Relaxed crystal structures

HoIn15Sb16 (Cm), relaxed in r2SCAN+rVV10:
{"group": "Cm", "cell": {"a": 15.209, "b": 18.47, "c": 11.039, "beta": 133.52}, "sites": [["Ho", "2a", 0, 0, 0], ["In", "2a", 0.0899, 0, 0.6686], ["In", "2a", 0.5043, 0, 0.9995], ["In", "2a", 0.5808, 0, 0.6628], ["In", "4b", 0.0035, 0.2495, 0.0024], ["In", "4b", 0.086, 0.2499, 0.6682], ["In", "4b", 0.2503, 0.3745, 0.4967], ["In", "4b", 0.2548, 0.1274, 0.5058], ["In", "4b", 0.3348, 0.3732, 0.1707], ["In", "4b", 0.3393, 0.1253, 0.1683], ["Sb", "2a", 0.1953, 0, 0.002], ["Sb", "2a", 0.2752, 0, 0.6665], ["Sb", "2a", 0.692, 0, 0.001], ["Sb", "2a", 0.7613, 0, 0.6522], ["Sb", "4b", 0.0235, 0.375, 0.1641], ["Sb", "4b", 0.0241, 0.1294, 0.1775], ["Sb", "4b", 0.1891, 0.2489, 0.0009], ["Sb", "4b", 0.2741, 0.2517, 0.6711], ["Sb", "4b", 0.4382, 0.1261, 0.4994], ["Sb", "4b", 0.4407, 0.3756, 0.5042]]}

LaIn15Sb16 (Cm), relaxed in r2SCAN+rVV10:
{"group": "Cm", "cell": {"a": 14.941, "b": 18.594, "c": 11.009, "beta": 132.7}, "sites": [["La", "2a", 0, 0, 0], ["In", "2a", 0.0015, 0, 0.3474], ["In", "2a", 0.4706, 0, 0.3117], ["In", "2a", 0.5779, 0, 0.9977], ["In", "4b", 0.0723, 0.2535, 0.9987], ["In", "4b", 0.2344, 0.1184, 0.8417], ["In", "4b", 0.2395, 0.369, 0.8224], ["In", "4b", 0.3083, 0.3727, 0.4718], ["In", "4b", 0.3325, 0.1297, 0.5211], ["In", "4b", 0.4871, 0.2499, 0.3331], ["Sb", "2a", 0.2052, 0, 0.3777], ["Sb", "2a", 0.2284, 0, 0.999], ["Sb", "2a", 0.668, 0, 0.3221], ["Sb", "2a", 0.7727, 0, 0.9985], ["Sb", "4b", 0.009, 0.376, 0.4972], ["Sb", "4b", 0.011, 0.1253, 0.5008], ["Sb", "4b", 0.1718, 0.2452, 0.3249], ["Sb", "4b", 0.261, 0.2495, 0.9994], ["Sb", "4b", 0.4167, 0.3607, 0.8008], ["Sb", "4b", 0.4286, 0.1228, 0.846]]}

HoIn15Sb16 (Cm), no spin, relaxed in r2SCAN+rVV10:
{"group": "Cm", "cell": {"a": 14.904, "b": 18.535, "c": 10.965, "beta": 132.79}, "sites": [["Ho", "2a", 0.0079, 0, -0.0007], ["In", "2a", 0.0015, 0, 0.3451], ["In", "2a", 0.4699, 0, 0.3111], ["In", "2a", 0.5808, 0, 0.9979], ["In", "4b", 0.0721, 0.2541, 0.9987], ["In", "4b", 0.2339, 0.1181, 0.8419], ["In", "4b", 0.2417, 0.37, 0.8241], ["In", "4b", 0.3115, 0.3741, 0.4784], ["In", "4b", 0.3302, 0.1287, 0.5162], ["In", "4b", 0.4874, 0.2497, 0.3331], ["Sb", "2a", 0.1987, 0, 0.3621], ["Sb", "2a", 0.2254, 0, 0.999], ["Sb", "2a", 0.6676, 0, 0.3215], ["Sb", "2a", 0.7758, 0, 0.9985], ["Sb", "4b", 0.0099, 0.3762, 0.4981], ["Sb", "4b", 0.0111, 0.1251, 0.5001], ["Sb", "4b", 0.1736, 0.247, 0.3276], ["Sb", "4b", 0.2608, 0.2498, 0.9988], ["Sb", "4b", 0.4238, 0.3654, 0.8117], ["Sb", "4b", 0.427, 0.1219, 0.843]]}

In15BSb16 (Cm), relaxed in r2SCAN+rVV10:
{"group": "Cm", "cell": {"a": 14.979, "b": 18.146, "c": 10.861, "beta": 133.6}, "sites": [["In", "2a", 0, 0, 0], ["In", "2a", 0.0903, 0, 0.6681], ["In", "2a", 0.5177, 0, 0.9951], ["In", "4b", 0.0145, 0.249, 0.0064], ["In", "4b", 0.0981, 0.2512, 0.6739], ["In", "4b", 0.2561, 0.378, 0.5082], ["In", "4b", 0.2773, 0.1206, 0.5122], ["In", "4b", 0.3413, 0.3773, 0.1616], ["In", "4b", 0.3535, 0.1183, 0.1843], ["B", "2a", 0.5983, 0, 0.6741], ["Sb", "2a", 0.189, 0, 0.9999], ["Sb", "2a", 0.2795, 0, 0.6728], ["Sb", "2a", 0.6869, 0, 0.9551], ["Sb", "2a", 0.7557, 0, 0.6733], ["Sb", "4b", 0.0332, 0.3774, 0.1669], ["Sb", "4b", 0.0396, 0.1254, 0.1817], ["Sb", "4b", 0.2063, 0.2458, 0.0138], ["Sb", "4b", 0.2851, 0.2473, 0.6697], ["Sb", "4b", 0.4402, 0.3745, 0.4977], ["Sb", "4b", 0.478, 0.1069, 0.5349]]}

YIn15Sb16 (Cm), relaxed in r2SCAN+rVV10:
{"group": "Cm", "cell": {"a": 15.217, "b": 18.477, "c": 11.044, "beta": 133.52}, "sites": [["Y", "2a", 0, 0, 0], ["In", "2a", 0.0904, 0, 0.6687], ["In", "2a", 0.5044, 0, 0.9996], ["In", "2a", 0.5802, 0, 0.6625], ["In", "4b", 0.0035, 0.2494, 0.0026], ["In", "4b", 0.086, 0.2499, 0.6684], ["In", "4b", 0.2503, 0.3745, 0.4966], ["In", "4b", 0.255, 0.1277, 0.5061], ["In", "4b", 0.3346, 0.3731, 0.1712], ["In", "4b", 0.3399, 0.1254, 0.1685], ["Sb", "2a", 0.1967, 0, 0.0023], ["Sb", "2a", 0.2756, 0, 0.6664], ["Sb", "2a", 0.6921, 0, 0.0011], ["Sb", "2a", 0.7598, 0, 0.6503], ["Sb", "4b", 0.0241, 0.1301, 0.1788], ["Sb", "4b", 0.0238, 0.375, 0.164], ["Sb", "4b", 0.1891, 0.2487, 0.001], ["Sb", "4b", 0.2743, 0.2519, 0.6715], ["Sb", "4b", 0.4381, 0.1262, 0.4992], ["Sb", "4b", 0.4409, 0.3757, 0.5048]]}

In15GaSb16 (Cm), relaxed in r2SCAN+rVV10:
{"group": "Cm", "cell": {"a": 15.116, "b": 18.33, "c": 10.959, "beta": 133.6}, "sites": [["In", "2a", 0, 0, 0], ["In", "2a", 0.0881, 0, 0.6679], ["In", "2a", 0.5069, 0, 0.0013], ["In", "4b", 0.0046, 0.2503, 0.0032], ["In", "4b", 0.0875, 0.2501, 0.6689], ["In", "4b", 0.2522, 0.3763, 0.5051], ["In", "4b", 0.2576, 0.1241, 0.5036], ["In", "4b", 0.3358, 0.3757, 0.1655], ["In", "4b", 0.3394, 0.1231, 0.1728], ["Ga", "2a", 0.5871, 0, 0.6694], ["Sb", "2a", 0.3191, 0, 0.0007], ["Sb", "2a", 0.4098, 0, 0.6699], ["Sb", "2a", 0.8053, 0, 0.986], ["Sb", "2a", 0.9022, 0, 0.6698], ["Sb", "4b", 0.068, 0.125, 0.4996], ["Sb", "4b", 0.0679, 0.3807, 0.5119], ["Sb", "4b", 0.1496, 0.1243, 0.1678], ["Sb", "4b", 0.1521, 0.3749, 0.1726], ["Sb", "4b", 0.318, 0.2487, 0.0046], ["Sb", "4b", 0.3999, 0.2509, 0.6688]]}

ScIn15Sb16 (Cm), relaxed in r2SCAN+rVV10:
{"group": "Cm", "cell": {"a": 15.168, "b": 18.415, "c": 11.005, "beta": 133.56}, "sites": [["Sc", "2a", 0, 0, 0], ["In", "2a", 0.0819, 0, 0.6638], ["In", "2a", 0.4972, 0, 0.9993], ["In", "2a", 0.5816, 0, 0.668], ["In", "4b", 0.0002, 0.2499, 0.0017], ["In", "4b", 0.0829, 0.2502, 0.6666], ["In", "4b", 0.249, 0.3753, 0.4989], ["In", "4b", 0.2502, 0.1262, 0.5013], ["In", "4b", 0.3314, 0.3753, 0.1661], ["In", "4b", 0.3336, 0.1259, 0.1681], ["Sb", "2a", 0.3108, 0, 0.9998], ["Sb", "2a", 0.3942, 0, 0.6664], ["Sb", "2a", 0.8132, 0, 0.9999], ["Sb", "2a", 0.8961, 0, 0.6658], ["Sb", "4b", 0.0621, 0.1255, 0.499], ["Sb", "4b", 0.0631, 0.3755, 0.5011], ["Sb", "4b", 0.1444, 0.3753, 0.1656], ["Sb", "4b", 0.1469, 0.1251, 0.1682], ["Sb", "4b", 0.3126, 0.2504, 0.0001], ["Sb", "4b", 0.3968, 0.2507, 0.6684]]}

In15AlSb16 (Cm), relaxed in r2SCAN+rVV10:
{"group": "Cm", "cell": {"a": 15.099, "b": 18.332, "c": 10.952, "beta": 133.56}, "sites": [["In", "2a", 0, 0, 0], ["In", "2a", 0.0857, 0, 0.6676], ["In", "2a", 0.505, 0, 0.9997], ["In", "4b", 0.0039, 0.2498, 0.0025], ["In", "4b", 0.0868, 0.2501, 0.6685], ["In", "4b", 0.2519, 0.3759, 0.5031], ["In", "4b", 0.2574, 0.124, 0.5037], ["In", "4b", 0.3353, 0.3757, 0.1657], ["In", "4b", 0.3386, 0.1234, 0.1721], ["Al", "2a", 0.5871, 0, 0.6688], ["Sb", "2a", 0.1877, 0, 0.0004], ["Sb", "2a", 0.2731, 0, 0.6688], ["Sb", "2a", 0.6864, 0, 0.9869], ["Sb", "2a", 0.7655, 0, 0.669], ["Sb", "4b", 0.0239, 0.3756, 0.1676], ["Sb", "4b", 0.0255, 0.125, 0.1711], ["Sb", "4b", 0.192, 0.2489, 0.004], ["Sb", "4b", 0.2743, 0.2493, 0.6681], ["Sb", "4b", 0.4378, 0.3751, 0.4997], ["Sb", "4b", 0.4487, 0.1198, 0.5107]]}

In15AlSb16 (Cm), relaxed in r2SCANh:
{"group": "Cm", "cell": {"a": 15.119, "b": 18.351, "c": 10.961, "beta": 133.6}, "sites": [["In", "2a", 0, 0, 0], ["In", "2a", 0.0873, 0, 0.6681], ["In", "2a", 0.5052, 0, 0.0004], ["In", "4b", 0.0037, 0.2502, 0.0028], ["In", "4b", 0.0869, 0.2502, 0.669], ["In", "4b", 0.2516, 0.376, 0.5039], ["In", "4b", 0.2563, 0.1241, 0.5034], ["In", "4b", 0.3357, 0.3757, 0.1663], ["In", "4b", 0.3386, 0.1234, 0.1724], ["Al", "2a", 0.587, 0, 0.6693], ["Sb", "2a", 0.3181, 0, 0.0011], ["Sb", "2a", 0.4084, 0, 0.6692], ["Sb", "2a", 0.8062, 0, 0.9878], ["Sb", "2a", 0.901, 0, 0.669], ["Sb", "4b", 0.0673, 0.125, 0.5004], ["Sb", "4b", 0.0674, 0.3801, 0.5109], ["Sb", "4b", 0.149, 0.1244, 0.1679], ["Sb", "4b", 0.1507, 0.3749, 0.1712], ["Sb", "4b", 0.3173, 0.249, 0.0044], ["Sb", "4b", 0.3992, 0.2507, 0.6685]]}
